Relaxed crystal structures

Cs2AgInCl6 (Fm-3m), relaxed in PBE:
{"group": "Fm-3m", "cell": {"a": 10.661}, "sites": [["Cs", "8c", 0.25, 0.25, 0.25], ["Ag", "4a", 0, 0, 0], ["In", "4b", 0.5, 0.5, 0.5], ["Cl", "24e", 0.259, 0, 0]]}

CsAuCl3 (I4/mmm), relaxed in PBE:
{"group": "I4/mmm", "cell": {"a": 7.634, "c": 11.308}, "sites": [["Cs", "4d", 0, 0.5, 0.25], ["Au", "2a", 0, 0, 0], ["Au", "2b", 0, 0, 0.5], ["Cl", "8h", 0.2175, 0.2175, 0], ["Cl", "4e", 0, 0, 0.2958]]}

Cs2PdCl6 (Fm-3m), relaxed in PBE:
{"group": "Fm-3m", "cell": {"a": 10.568}, "sites": [["Cs", "8c", 0.25, 0.25, 0.25], ["Pd", "4a", 0, 0, 0], ["Cl", "24e", 0.2225, 0, 0]]}

Cs2AgRhCl6 (Fm-3m), relaxed in PBE:
{"group": "Fm-3m", "cell": {"a": 10.31}, "sites": [["Cs", "8c", 0.25, 0.25, 0.25], ["Ag", "4a", 0, 0, 0], ["Rh", "4b", 0.5, 0.5, 0.5], ["Cl", "24e", 0.2674, 0, 0]]}

Cs2SbCl6 (Fm-3m), relaxed in PBE:
{"group": "Fm-3m", "cell": {"a": 10.764}, "sites": [["Cs", "8c", 0.25, 0.25, 0.25], ["Sb", "4a", 0, 0, 0], ["Cl", "24e", 0.2368, 0, 0]]}

CsVCl6 (C2/c), relaxed in PBE:
{"group": "C2/c", "cell": {"a": 12.333, "b": 6.625, "c": 12.625, "beta": 103.13}, "sites": [["Cs", "4e", 0, 0.1199, 0.25], ["V", "4c", 0.25, 0.25, 0], ["Cl", "8f", 0.414, 0.1298, 0.1018], ["Cl", "8f", 0.2154, 0.4072, 0.1496], ["Cl", "8f", 0.3392, 0.5314, 0.9611]]}

CsAgCl3 (I4/mmm), relaxed in PBE:
{"group": "I4/mmm", "cell": {"a": 7.364, "c": 11.117}, "sites": [["Cs", "4d", 0, 0.5, 0.25], ["Ag", "2a", 0, 0, 0], ["Ag", "2b", 0, 0, 0.5], ["Cl", "8h", 0.2323, 0.2323, 0], ["Cl", "4e", 0, 0, 0.2831]]}

CsBiCl6 (C2/c), relaxed in PBE:
{"group": "C2/c", "cell": {"a": 12.873, "b": 6.961, "c": 12.939, "beta": 102.39}, "sites": [["Cs", "4e", 0, 0.118, 0.25], ["Bi", "4c", 0.25, 0.25, 0], ["Cl", "8f", 0.4217, 0.1327, 0.1172], ["Cl", "8f", 0.2059, 0.4209, 0.1574], ["Cl", "8f", 0.3469, 0.5459, 0.9591]]}

CsSbCl6 (C2/c), no spin, relaxed in PBE:
{"group": "C2/c", "cell": {"a": 12.685, "b": 6.946, "c": 12.857, "beta": 102.77}, "sites": [["Cs", "4e", 0, 0.1147, 0.25], ["Sb", "4c", 0.25, 0.25, 0], ["Cl", "8f", 0.4186, 0.1341, 0.1091], ["Cl", "8f", 0.2112, 0.4116, 0.1541], ["Cl", "8f", 0.3423, 0.5351, 0.9592]]}
